Relaxed point defects in Cs3VSe4 (Pnma)

Each is one defect in a periodic cell, named by the atoms that it adds and removes. Nearby atoms may have rearranged, and its site needn't be the most stable one. Unless it was free, the lattice is the bulk crystal's, which may come from another functional.

One Se vacancy (Cs24Se31V8, charge +2), relaxed in r2SCAN+rVV10:
63
Lattice="10.0443 0 10.0204 -10.0443 0 10.0204 0 -11.7551 10.0204" pbc="T T T"
Cs -1.507 -2.862 4.053
Se 1.7 -0.993 4.515
V 2.792 -2.851 5.236
Cs -4.613 -0.497 7.093
Cs 5.485 -0.423 7.124
Se -2.152 -3.009 7.53
Se 2.899 -2.813 7.513
Cs 0.285 -0.524 7.847
Cs 0.503 -5.389 7.956
Se 0.208 -8.814 9.313
Se 3.375 -6.91 9.581
V -2.247 -2.961 9.799
V 2.309 -8.816 10.203
Se -3.299 -1.054 10.447
Se -3.347 -4.833 10.485
Se 6.617 -1.145 10.528
Se -0.122 -2.945 10.644
Cs 3.489 -3.246 11.027
Cs -6.552 -2.817 11.008
Cs -0.463 -11.268 12
Cs -0.415 -6.361 12.008
Se -3.02 -8.808 12.472
Se 2.145 -8.84 12.458
Cs 4.644 -6.395 13.012
Cs -5.397 -6.216 13.083
Cs -1.514 -3.048 14.073
Se 4.924 -3.05 14.432
Se -5.129 -2.86 14.42
Se 1.74 -1.111 14.546
Se 1.715 -4.89 14.554
Se -8.313 -4.758 14.601
V -2.862 -8.794 14.743
V 7.257 -8.827 14.887
V 2.787 -3.006 15.243
Se -1.768 -10.674 15.413
Se -1.806 -6.887 15.386
Se 8.331 -6.951 15.583
Se -4.954 -8.798 15.655
Se 5.116 -8.836 15.746
Cs 1.374 -8.709 15.762
Cs -4.648 -5.382 17.075
Cs 5.392 -5.432 17.089
Se 2.861 -3.004 17.512
Se -2.154 -2.901 17.571
Cs 0.286 -5.397 17.908
Cs 0.469 -0.48 17.98
Cs 6.863 -8.5 18.962
Cs -3.533 -8.787 19.091
Se 0.258 -8.907 19.33
Se -6.657 -10.696 19.557
Se 3.154 -6.608 19.751
V -2.265 -2.974 19.835
V 2.266 -8.57 20.232
Se -3.249 -4.929 20.455
Se -0.142 -2.946 20.682
Cs -0.495 -11.37 22.186
Cs -0.414 -6.296 22.208
Se 2.327 -9.028 22.389
Se -2.85 -8.815 22.635
Cs -5.413 -11.277 22.986
Cs 4.794 -11.495 23.204
Se -1.693 -10.693 25.584
Cs 1.518 -8.823 25.992

One Se vacancy (Cs24Se31V8, charge +1, atomic moments summing to 0.9 μB), relaxed in r2SCAN+rVV10:
63
Lattice="10.0443 0 10.0204 -10.0443 0 10.0204 0 -11.7551 10.0204" pbc="T T T"
Cs -1.497 -2.886 4.051
Se 1.71 -0.994 4.534
V 2.804 -2.856 5.245
Cs -4.594 -0.483 7.095
Cs 5.478 -0.4 7.137
Se -2.135 -2.996 7.524
Se 2.918 -2.836 7.523
Cs 0.486 -5.402 7.947
Cs 0.322 -0.506 7.877
Se 0.161 -8.813 9.328
Se 3.345 -6.906 9.575
V -2.224 -2.966 9.796
V 2.274 -8.811 10.205
Se -3.305 -4.845 10.488
Se 6.616 -1.16 10.533
Se -3.302 -1.078 10.459
Se -0.098 -2.945 10.643
Cs 3.496 -3.252 11.028
Cs -6.531 -2.915 10.987
Cs -0.462 -11.285 12.019
Cs -0.407 -6.354 12.041
Se -2.978 -8.812 12.493
Se 2.129 -8.843 12.465
Cs 4.634 -6.4 13.01
Cs -5.406 -6.264 13.064
Cs -1.502 -3.007 14.061
Se 4.931 -3.021 14.406
Se -5.118 -2.865 14.416
Se 1.725 -4.873 14.545
Se 1.732 -1.098 14.531
Se -8.305 -4.757 14.602
V -2.84 -8.807 14.764
V 7.255 -8.835 14.865
V 2.795 -2.982 15.231
Se -1.754 -10.699 15.42
Se -1.777 -6.904 15.416
Se 8.333 -6.958 15.567
Se -4.934 -8.812 15.679
Se 5.121 -8.838 15.722
Cs 1.409 -8.731 15.824
Cs -4.635 -5.399 17.068
Cs 5.405 -5.417 17.064
Se 2.88 -2.968 17.498
Se -2.153 -2.901 17.566
Cs 0.333 -5.395 17.912
Cs 0.46 -0.472 17.964
Cs 6.75 -8.491 19.004
Cs -3.523 -8.775 19.083
Se 0.16 -8.916 19.287
Se -6.688 -10.686 19.542
Se 3.257 -6.625 19.675
V -2.257 -2.979 19.833
V 2.104 -8.433 20.334
Se -3.247 -4.934 20.449
Se -0.131 -2.94 20.678
Cs -0.479 -11.338 22.146
Cs -0.411 -6.31 22.197
Se 2.283 -9.026 22.488
Se -2.869 -8.813 22.614
Cs -5.427 -11.287 22.962
Cs 4.754 -11.449 23.161
Se -1.699 -10.713 25.547
Cs 1.521 -8.837 26.001

One Cs vacancy (Cs23Se32V8, charge -1), relaxed in r2SCAN+rVV10:
63
Lattice="10.0443 0 10.0204 -10.0443 0 10.0204 0 -11.7551 10.0204" pbc="T T T"
Se 1.669 -1.218 4.358
Cs -4.677 -0.466 7.1
Cs 5.469 -0.466 7.081
Se 2.856 -2.863 7.462
Se -2.06 -2.834 7.527
Cs 0.552 -0.187 7.699
Cs 0.415 -5.404 8.001
Se 0.084 -8.817 9.403
Se 3.3 -6.94 9.588
V -2.186 -2.876 9.794
V 2.206 -8.819 10.277
Se -3.256 -4.786 10.438
Se 6.795 -1.074 10.432
Se -3.311 -1.032 10.515
Se -0.07 -2.883 10.65
Cs -6.511 -2.955 10.963
Cs 3.531 -2.898 10.962
Cs -0.468 -11.272 12.13
Cs -0.471 -6.357 12.132
Se -2.983 -8.814 12.524
Se 2.091 -8.816 12.532
Cs -5.41 -6.302 12.987
Cs 4.56 -6.349 13.006
Cs 8.536 -3.032 14.049
Cs -1.509 -2.829 14.048
Se 1.668 -4.648 14.373
Se -5.113 -2.963 14.389
Se 4.931 -2.928 14.39
Se -8.278 -4.937 14.638
Se 1.773 -0.929 14.637
V -2.909 -8.824 14.799
V 7.254 -8.819 14.817
V -7.251 -2.992 15.212
V 2.793 -2.877 15.212
Se -1.889 -10.738 15.453
Se -1.875 -6.925 15.472
Se 8.355 -6.934 15.483
Se -5.03 -8.814 15.671
Se 5.152 -8.809 15.684
Cs -4.672 -5.42 17.117
Cs 5.481 -5.416 17.102
Se -2.061 -3.047 17.543
Se 2.858 -3.017 17.481
Cs 0.559 -5.693 17.728
Cs 0.408 -0.48 18.013
Cs -3.497 -8.832 19.05
Cs 6.509 -8.832 19.08
Se 0.165 -8.809 19.466
Se -6.76 -10.711 19.619
Se 3.356 -10.727 19.693
Se 3.358 -6.922 19.682
V -2.188 -2.99 19.809
V 2.279 -8.821 20.329
Se -3.316 -4.827 20.537
Se -0.071 -3 20.667
Cs -0.385 -11.285 22.098
Cs -0.39 -6.346 22.087
Se -2.912 -8.816 22.565
Se 2.155 -8.817 22.6
Cs -5.478 -11.281 23.028
Cs 4.641 -11.329 22.998
Se -1.697 -10.711 25.502
Cs 1.466 -8.828 26.065

One V vacancy (Cs24Se32V7, charge -5), loosely relaxed in r2SCAN+rVV10:
63
Lattice="10.0443 0 10.0204 -10.0443 0 10.0204 0 -11.7551 10.0204" pbc="T T T"
Cs -1.428 -2.621 3.945
Se 1.79 -1.037 4.626
Cs 5.473 -0.458 7.036
Cs -4.551 -0.355 7.354
Se 2.93 -2.98 7.491
Se -2.104 -2.889 7.514
Cs 0.366 -5.466 7.853
Cs 0.469 -0.457 7.92
Se 0.08 -8.824 8.983
V -2.12 -3.056 9.805
Se -6.929 -0.346 9.845
Se 3.129 -5.532 9.865
Se 6.986 -0.825 10.448
Se -3.04 -5.053 10.45
Se 0.009 -2.908 10.606
Se 6.752 -4.544 10.671
Se -3.288 -1.337 10.668
Cs -6.439 -3.374 11.028
Cs 3.61 -2.477 11.051
Cs 0.155 -6.555 11.749
Cs 0.146 -11.08 11.756
Se -2.835 -8.802 12.545
Se 2.453 -8.816 12.904
Cs -5.361 -6.364 13.038
Cs 4.614 -6.19 12.988
Cs -1.435 -3.211 13.969
Se -8.356 -4.822 14.506
Se -5.047 -3.043 14.457
Se 5.011 -2.841 14.46
Se 1.71 -1.015 14.522
Se 1.778 -4.798 14.623
V -2.77 -8.817 14.811
Se 8.26 -6.94 15.317
V -7.205 -2.968 15.263
V 2.849 -2.888 15.26
Se -1.702 -10.735 15.417
Se -1.692 -6.917 15.444
Se 5.117 -8.816 15.629
Se -4.904 -8.806 15.721
Cs 1.482 -8.848 16.005
Cs 5.495 -5.426 17.049
Cs -4.557 -5.524 17.37
Se -2.122 -2.998 17.542
Se 2.942 -2.901 17.507
Cs 0.481 -5.415 17.928
Cs 0.343 -0.438 17.87
Cs 6.734 -8.837 18.986
Se 0.13 -8.802 19.405
Se 3.354 -10.689 19.573
Se 3.361 -6.933 19.571
Cs -6.388 -8.827 19.681
V -2.131 -2.822 19.833
V 2.249 -8.808 20.234
Se 0 -2.981 20.627
Cs -0.502 -11.291 22.052
Cs -0.514 -6.333 22.059
Se -3.066 -8.817 22.402
Se 2.135 -8.808 22.505
Cs -5.435 -11.438 22.979
Cs 4.694 -11.256 23.045
V -2.879 -8.838 24.682
Se -1.808 -10.758 25.32
Cs 1.301 -8.878 25.861

One V vacancy (Cs24Se32V7, charge -4, atomic moments summing to 0.6 μB), relaxed in r2SCAN+rVV10:
63
Lattice="10.0443 0 10.0204 -10.0443 0 10.0204 0 -11.7551 10.0204" pbc="T T T"
Cs -1.43 -2.634 3.954
Se 1.809 -1.057 4.635
Cs 5.465 -0.459 7.043
Cs -4.504 -0.325 7.335
Se 2.918 -3.012 7.514
Se -2.11 -2.885 7.52
Cs 0.312 -5.481 7.834
Cs 0.471 -0.458 7.926
Se 0.109 -8.831 9.001
Se 3.093 -5.597 9.844
V -2.121 -3.053 9.807
Se -6.95 -0.262 9.824
Se -3.055 -5.043 10.436
Se 6.979 -0.836 10.436
Se 0.009 -2.93 10.609
Se 6.752 -4.549 10.684
Se -3.288 -1.333 10.67
Cs -6.445 -3.329 11.053
Cs 3.608 -2.526 11.061
Cs 0.076 -11.077 11.797
Cs 0.084 -6.557 11.784
Se -2.829 -8.803 12.536
Se 2.459 -8.821 12.828
Cs -5.354 -6.378 13.025
Cs 4.635 -6.194 13.017
Cs -1.441 -3.196 13.974
Se -8.347 -4.822 14.499
Se -5.049 -3.06 14.475
Se 5.002 -2.821 14.476
Se 1.719 -1.015 14.513
Se 1.796 -4.78 14.632
V -2.757 -8.82 14.802
Se 8.258 -6.938 15.308
V -7.202 -2.99 15.279
V 2.847 -2.866 15.275
Se -1.679 -10.735 15.402
Se -1.673 -6.92 15.426
Se 5.12 -8.818 15.642
Se -4.889 -8.807 15.712
Cs 1.5 -8.852 15.983
Cs 5.489 -5.427 17.055
Cs -4.522 -5.554 17.358
Se 2.938 -2.87 17.531
Se -2.128 -3.006 17.552
Cs 0.486 -5.417 17.934
Cs 0.292 -0.423 17.857
Cs 6.733 -8.832 18.982
Se 0.144 -8.801 19.394
Se 3.365 -10.692 19.575
Se 3.374 -6.929 19.574
Cs -6.393 -8.808 19.673
V -2.131 -2.83 19.838
V 2.261 -8.807 20.229
Se 0.005 -2.957 20.627
Cs -0.5 -11.28 22.032
Cs -0.509 -6.346 22.045
Se -3.07 -8.817 22.406
Se 2.134 -8.808 22.498
Cs -5.404 -11.441 23.02
Cs 4.701 -11.238 23.032
V -2.881 -8.838 24.682
Se -1.811 -10.762 25.309
Cs 1.31 -8.877 25.853

One interstitial Cs atom (Cs25Se32V8, charge +1), loosely relaxed in r2SCAN+rVV10:
65
Lattice="10.0443 0 10.0204 -10.0443 0 10.0204 0 -11.7551 10.0204" pbc="T T T"
Cs -1.444 -2.935 4.092
Se 1.715 -1.076 4.623
V 2.809 -2.949 5.314
Cs 5.583 -0.565 7.101
Cs -4.62 -0.44 7.251
Se -2.186 -2.964 7.589
Se 2.907 -2.956 7.604
Cs 0.322 -5.485 7.894
Cs 0.325 -0.454 7.899
Se 0.041 -8.892 9.374
V -2.248 -2.986 9.856
V 2.233 -8.92 10.004
Se -3.318 -4.866 10.545
Se 6.669 -1.226 10.624
Se -3.333 -1.128 10.576
Se -0.094 -2.991 10.67
Cs 3.158 -4.783 10.844
Cs 2.99 -1.142 10.947
Cs -6.556 -2.984 11.032
Cs -0.321 -11.285 12.063
Cs -0.481 -6.356 12.112
Se 2.451 -8.325 12.192
Se -2.866 -8.772 12.567
Cs -5.526 -6.419 13.021
Cs 5.091 -6.257 13.455
Cs -1.464 -2.94 14.133
Se -5.138 -2.952 14.429
Se 4.991 -2.943 14.449
Se 1.823 -4.832 14.483
Se 1.803 -1.022 14.537
Se -8.325 -4.819 14.639
V -2.721 -8.793 14.834
V 2.845 -2.935 15.22
Se -1.714 -10.744 15.45
Se 8.317 -7.014 15.52
Se -1.604 -6.938 15.497
Se -4.817 -8.751 15.735
Se 5.196 -8.96 15.752
Cs 1.524 -8.857 15.79
Cs -4.483 -5.4 17.014
Cs 5.397 -5.45 17.238
Se 2.889 -2.949 17.489
Se -2.091 -3.003 17.656
Cs 0.436 -5.433 17.941
Cs 0.382 -0.545 17.972
Se -6.75 -7.437 18.683
Se 3.325 -10.292 18.764
Cs -3.5 -8.834 19.144
Cs 6.523 -8.695 19.133
Se 0.068 -8.811 19.372
Se -6.912 -10.985 19.749
Se 3.168 -6.73 19.764
V -2.248 -3.072 19.919
V 2.244 -8.784 20.053
Se -3.24 -5.045 20.518
Se -0.122 -3.029 20.749
Cs -0.536 -11.314 22.123
Cs -0.272 -6.473 22.152
Se 2.401 -9.333 22.26
Se -2.896 -8.908 22.616
Cs -5.532 -11.272 23.024
Cs 5.094 -11.4 23.437
V -2.748 -8.942 24.882
Se -1.638 -10.818 25.503
Cs 1.51 -8.943 25.818

Se in place of one Cs atom (Cs23Se33V8, charge +1), loosely relaxed in r2SCAN+rVV10:
64
Lattice="10.0443 0 10.0204 -10.0443 0 10.0204 0 -11.7551 10.0204" pbc="T T T"
Cs -1.473 -2.831 4.088
Se 1.743 -1.026 4.561
Cs -4.593 -0.482 7.146
Cs 5.409 -0.485 7.056
Se 2.895 -2.959 7.475
Se -2.156 -2.996 7.613
Cs 0.464 -5.459 7.882
Cs 0.322 -0.508 8.062
Se 0.143 -8.782 9.351
Se 3.366 -6.897 9.531
V -2.162 -2.936 9.882
V 2.266 -8.764 10.204
Se 6.71 -1.027 10.45
Se -3.358 -4.724 10.611
Se -0.036 -3.066 10.638
Se -3.018 -0.911 10.615
Cs 3.536 -2.954 10.981
Cs -6.611 -3.029 11.069
Cs -0.396 -11.274 12.033
Cs -0.473 -6.315 12.197
Se 2.168 -8.759 12.47
Se -2.909 -8.851 12.55
Cs 4.612 -6.262 12.962
Cs -5.268 -6.282 13.202
Cs -1.33 -2.212 13.953
Se -5.084 -2.895 14.406
Se 4.992 -2.909 14.413
Se -8.299 -4.785 14.479
Se 1.676 -4.564 14.456
V -2.799 -8.952 14.818
Se 1.906 -0.845 14.804
V -7.219 -2.921 15.231
Se 8.359 -6.93 15.341
V 2.883 -2.835 15.298
Se -1.777 -10.891 15.417
Se 5.203 -8.827 15.501
Se -1.668 -7.148 15.58
Se -4.924 -8.891 15.671
Cs 1.491 -9.178 15.8
Cs -4.516 -5.405 17.068
Cs 5.461 -5.501 17.23
Se -2.085 -2.873 17.524
Se 3.016 -3.025 17.566
Cs 0.456 -5.336 17.828
Cs 0.568 -0.512 18.121
Cs -3.515 -8.837 19.034
Se 0.057 -8.671 18.969
Cs 6.534 -8.92 19.149
Se 3.246 -10.545 19.319
Se -6.673 -10.643 19.576
V -2.244 -2.909 19.788
V 1.94 -8.901 20.137
Se 3.044 -6.934 20.199
Se -3.312 -4.812 20.448
Se -0.142 -2.93 20.689
Se -0.962 -10.822 21.839
Cs -0.405 -6.279 21.98
Se 1.154 -9.554 22.299
Se -2.596 -9.236 22.522
Cs -5.5 -11.363 22.893
Cs 4.504 -11.258 22.875
V -2.668 -8.898 24.921
Se -1.635 -10.591 25.904
Cs 1.594 -8.899 25.989

Se in place of one Cs atom (Cs23Se33V8, charge -1), loosely relaxed in r2SCAN+rVV10:
64
Lattice="10.0443 0 10.0204 -10.0443 0 10.0204 0 -11.7551 10.0204" pbc="T T T"
Se 1.598 -1.309 4.391
Cs 5.53 -0.523 7.099
Cs -4.809 -0.516 7.185
Se 2.871 -2.886 7.486
Se -2.066 -2.739 7.514
Cs 0.652 -0.223 7.742
Cs 0.39 -5.384 8.01
Se 0.078 -8.853 9.388
Se 3.26 -6.954 9.628
V -2.192 -2.814 9.782
V 2.174 -8.837 10.313
Se -3.25 -4.739 10.4
Se 6.816 -1.101 10.439
Se -0.071 -2.809 10.623
Se -3.327 -0.998 10.554
Cs -6.522 -2.988 10.956
Cs 3.556 -2.87 11.002
Cs -0.4 -6.26 11.937
Cs -0.437 -11.342 12.141
Se -2.852 -8.811 12.532
Se 2.044 -8.783 12.566
Cs 4.583 -6.376 13.038
Cs -5.359 -6.29 12.957
Cs 8.555 -3.265 14.069
Cs -1.519 -2.757 14.059
Se 1.698 -4.547 14.166
Se -5.129 -2.955 14.395
Se 4.983 -2.916 14.428
Se -8.226 -5.02 14.677
Se 1.873 -0.86 14.71
V -2.624 -8.487 14.754
V 7.299 -8.834 14.858
Se -0.207 -9.308 15.083
Se -2.139 -6.288 15.059
V -7.253 -3.04 15.237
V 2.821 -2.873 15.183
Se 8.408 -6.941 15.488
Se 5.196 -8.818 15.729
Se -4.797 -8.733 15.663
Se -2.039 -10.456 16.025
Cs -8.415 -8.811 16.07
Cs 5.544 -5.413 17.112
Cs -4.714 -5.417 17.205
Cs 0.623 -6.061 17.332
Se 2.772 -3.185 17.437
Se -2.005 -3.143 17.594
Cs 0.422 -0.54 18.045
Cs 6.536 -8.881 19.089
Cs -3.555 -8.854 19.178
Se 0.201 -8.883 19.498
Se 3.392 -6.96 19.644
Se -6.786 -10.751 19.722
Se 3.42 -10.76 19.729
V -2.167 -3.036 19.853
V 2.326 -8.851 20.332
Se -3.314 -4.851 20.615
Se -0.06 -3.026 20.724
Cs -0.33 -6.398 22.041
Cs -0.338 -11.278 22.149
Se -2.887 -8.857 22.611
Se 2.224 -8.818 22.605
Cs -5.543 -11.272 23.112
Cs 4.752 -11.263 23.069
Se -1.633 -10.705 25.56

Se in place of one Cs atom (Cs23Se33V8, charge -3), loosely relaxed in r2SCAN+rVV10:
64
Lattice="10.0443 0 10.0204 -10.0443 0 10.0204 0 -11.7551 10.0204" pbc="T T T"
Se 1.592 -1.409 4.126
Cs 5.511 -0.44 7.036
Cs -4.791 -0.452 7.147
Se 2.779 -2.736 7.398
Se -2.029 -2.653 7.565
Cs 0.371 -5.33 8.052
Se -0.046 -8.81 9.303
Se 3.211 -6.897 9.638
V -2.225 -2.775 9.823
V 2.068 -8.816 10.225
Se -3.323 -4.71 10.38
Se 6.739 -1.119 10.365
Se -3.369 -0.966 10.594
Se -0.136 -2.835 10.732
Cs 3.497 -2.977 10.933
Cs -6.558 -2.85 10.936
Cs -0.587 -11.316 12.117
Cs -0.606 -6.302 12.106
Se 1.766 -8.798 12.444
Se -3.031 -8.808 12.589
Cs -5.398 -6.274 13.004
Cs 4.37 -6.583 13.173
Se 1.585 -4.454 14.131
Cs 8.518 -3.241 14.115
Cs -1.542 -2.621 14.127
Se -5.113 -2.951 14.372
Se 4.922 -2.938 14.372
Se -8.21 -5.054 14.712
Se 1.849 -0.813 14.713
V -2.989 -8.815 14.865
V -7.265 -3.038 15.16
V 2.773 -2.837 15.159
Se -1.99 -10.741 15.507
Se 2.681 -8.905 15.489
Se -1.969 -6.906 15.518
Se 8.522 -6.845 15.459
Se -5.102 -8.809 15.73
Se 5.45 -8.789 15.937
Cs -8.56 -8.819 16.084
Cs 5.553 -5.408 17.075
Cs 0.965 -6.216 17.231
Cs -4.771 -5.421 17.167
Cs 0.9 -11.492 17.281
Se 2.761 -3.151 17.414
Se -2.043 -3.21 17.584
Cs 0.358 -0.542 18.066
Cs 6.466 -8.867 19.222
Cs -3.538 -8.83 19.161
Se 0.208 -8.814 19.505
Se -6.865 -10.762 19.674
Se 3.418 -6.932 19.742
Se 3.381 -10.745 19.761
V -2.225 -3.068 19.84
V 2.317 -8.825 20.375
Se -3.381 -4.863 20.624
Se -0.137 -3.022 20.749
Cs -0.395 -11.211 22.084
Cs -0.397 -6.396 22.065
Se -2.979 -8.799 22.575
Se 2.18 -8.813 22.645
Cs 4.661 -11.354 23.027
Cs -5.659 -11.056 23.187
V -2.606 -8.806 24.9
Se -1.551 -10.777 25.499

Se in place of one Cs atom (Cs23Se33V8, charge -2, atomic moments summing to 0.9 μB), loosely relaxed in r2SCAN+rVV10:
64
Lattice="10.0443 0 10.0204 -10.0443 0 10.0204 0 -11.7551 10.0204" pbc="T T T"
Se 1.609 -1.402 4.112
Cs 5.518 -0.502 7.066
Cs -4.775 -0.476 7.156
Se 2.753 -2.731 7.389
Se -2.026 -2.684 7.576
Cs 0.359 -5.332 8.033
Se -0.037 -8.81 9.323
Se 3.197 -6.923 9.621
V -2.23 -2.799 9.831
V 2.063 -8.818 10.235
Se -3.341 -4.719 10.401
Se 6.715 -1.102 10.377
Se -3.375 -0.983 10.581
Se -0.149 -2.848 10.751
Cs -6.575 -2.909 10.934
Cs 3.472 -2.914 10.937
Cs -0.618 -11.338 12.12
Cs -0.632 -6.282 12.112
Se 1.792 -8.812 12.454
Se -3.018 -8.807 12.628
Cs -5.407 -6.28 13.006
Cs 4.437 -6.449 13.07
Se 1.594 -4.468 14.124
Cs 8.509 -3.235 14.133
Cs -1.537 -2.637 14.132
Se -5.12 -2.953 14.383
Se 4.922 -2.922 14.39
Se -8.227 -5.053 14.71
Se 1.827 -0.823 14.705
V -2.976 -8.816 14.898
V 7.353 -8.813 14.875
V -7.273 -3.043 15.156
V 2.766 -2.839 15.156
Se 3.124 -8.865 15.347
Se -1.977 -10.747 15.533
Se -1.956 -6.903 15.546
Se 8.412 -6.834 15.459
Se -5.1 -8.815 15.733
Se 5.362 -8.766 16.17
Cs 5.556 -5.342 17.12
Cs 0.979 -11.441 17.222
Cs 1.03 -6.235 17.196
Cs -4.761 -5.404 17.18
Se 2.739 -3.153 17.41
Se -2.043 -3.178 17.593
Cs 0.352 -0.543 18.046
Cs -3.538 -8.841 19.144
Cs 6.501 -8.89 19.331
Se 0.208 -8.814 19.485
Se -6.871 -10.731 19.648
Se 3.434 -6.949 19.728
Se 3.391 -10.741 19.75
V -2.24 -3.042 19.845
V 2.317 -8.828 20.365
Se -3.399 -4.84 20.617
Se -0.156 -3.002 20.761
Cs -0.421 -6.394 22.046
Cs -0.417 -11.225 22.066
Se -3.034 -8.806 22.584
Se 2.171 -8.81 22.628
Cs 4.651 -11.347 23.033
Cs -5.594 -11.191 23.072
Se -1.652 -10.796 25.487
Cs 1.431 -8.814 26.066

Se in place of one Cs atom (Cs23Se33V8, charge +2, atomic moments summing to 0.5 μB), loosely relaxed in r2SCAN+rVV10:
64
Lattice="10.0443 0 10.0204 -10.0443 0 10.0204 0 -11.7551 10.0204" pbc="T T T"
Cs -1.488 -2.845 4.103
Se 1.765 -1.045 4.529
Cs 5.382 -0.477 6.996
Cs -4.594 -0.486 7.155
Se 2.905 -2.984 7.448
Se -2.175 -3.021 7.686
Cs 0.476 -5.465 7.896
Cs 0.363 -0.51 8.031
Se 0.143 -8.774 9.382
Se 3.363 -6.913 9.525
V -2.112 -2.847 9.942
V 2.273 -8.779 10.215
Se 6.693 -0.99 10.41
Se -2.841 -0.743 10.6
Se 0.013 -3.046 10.659
Se -3.399 -4.49 10.813
Cs 3.56 -2.897 10.956
Cs -6.742 -3.006 11.089
Cs -0.384 -11.289 12.034
Cs -0.469 -6.327 12.198
Se 2.19 -8.774 12.48
Se -2.884 -8.862 12.553
Cs 4.592 -6.24 12.944
Cs -5.338 -6.361 13.173
Cs -1.394 -2.295 13.983
Se -5.089 -2.951 14.378
Se 4.961 -2.895 14.418
Se -8.328 -4.8 14.467
Se 1.649 -4.565 14.46
V -2.78 -8.986 14.819
Se 1.847 -0.852 14.769
V -7.224 -2.949 15.205
Se 8.376 -6.921 15.345
V 2.847 -2.824 15.281
Se -1.763 -10.924 15.423
Se 5.232 -8.824 15.431
Se -1.642 -7.192 15.594
Se -4.906 -8.923 15.662
Cs 1.528 -9.187 15.826
Cs -8.437 -8.886 16.014
Cs -4.525 -5.447 17.05
Cs 5.42 -5.513 17.257
Se 2.963 -2.996 17.55
Se -2.125 -2.883 17.503
Cs 0.412 -5.345 17.843
Cs 0.517 -0.497 18.122
Cs -3.54 -8.83 19.029
Se 0.03 -8.704 19.003
Cs 6.576 -9.025 19.113
Se 3.25 -10.526 19.322
Se -6.691 -10.669 19.573
V -2.29 -2.892 19.767
V 1.945 -8.884 20.143
Se 3.028 -6.902 20.124
Se -3.361 -4.786 20.439
Se -0.195 -2.933 20.673
Se -0.829 -10.852 21.911
Cs -0.43 -6.279 21.964
Se 1.245 -9.49 22.35
Se -2.502 -9.271 22.497
Cs -5.453 -11.387 22.862
Cs 4.506 -11.256 22.874
V -2.627 -8.895 24.896
Se -1.625 -10.605 25.878

Se in place of one V atom (Cs24Se33V7, charge +1), loosely relaxed in r2SCAN+rVV10:
64
Lattice="10.0443 0 10.0204 -10.0443 0 10.0204 0 -11.7551 10.0204" pbc="T T T"
Cs -1.485 -2.82 4.026
Se 1.819 -1.114 4.595
Cs 5.426 -0.5 7.115
Cs -4.675 -0.339 7.119
Se 2.908 -3.086 7.538
Se -2.217 -2.748 7.536
Cs 0.133 -5.21 7.73
Cs 0.528 -0.473 7.934
Se 0.086 -8.698 9.198
Se 2.093 -7.588 9.234
V -2.231 -2.869 9.809
Se -3.238 -4.804 10.46
Se -3.33 -1.026 10.544
Se 6.853 -0.954 10.457
Se -0.089 -2.874 10.614
Cs 3.517 -2.642 11.037
Cs -6.527 -3.05 11.068
Cs -0.206 -11.253 12.043
Cs -0.267 -6.362 12.006
Se -2.779 -8.817 12.554
Se 2.463 -8.848 12.729
Cs -5.368 -6.363 12.955
Cs 4.771 -6.106 13.189
Cs -1.461 -2.982 14.038
Se -8.331 -4.861 14.508
Se -5.074 -3.102 14.485
Se 4.94 -2.784 14.469
Se 1.776 -4.731 14.591
Se 1.717 -0.961 14.55
V -2.721 -8.802 14.821
V 7.146 -8.795 14.756
V -7.216 -3.04 15.283
V 2.802 -2.819 15.281
Se 8.21 -6.88 15.36
Se -1.663 -10.69 15.524
Se -1.63 -6.925 15.495
Se -4.858 -8.77 15.675
Se 5.079 -8.789 15.713
Cs 1.521 -8.816 16.06
Cs 5.424 -5.323 17.134
Cs -4.581 -5.528 17.181
Se -2.152 -3.003 17.56
Se 2.874 -2.798 17.56
Cs 0.26 -0.452 17.882
Cs 0.497 -5.385 17.971
Cs -3.19 -9.032 18.931
Cs 6.525 -8.77 19.074
Se 0.197 -8.805 19.382
Se 3.385 -10.698 19.604
Se 3.38 -6.917 19.575
V -2.237 -2.919 19.828
Se -6.968 -11.167 19.914
V 2.312 -8.802 20.25
Se -3.415 -4.74 20.539
Se -6.516 -9.085 20.741
Se -0.11 -2.977 20.659
Cs -0.482 -6.356 22.045
Cs -0.436 -11.238 22.095
Se -3.073 -8.816 22.501
Se 2.163 -8.785 22.502
Cs 4.685 -11.213 23.015
Cs -5.215 -11.544 23.273
Se -1.81 -10.68 25.436
Cs 1.397 -8.811 25.836
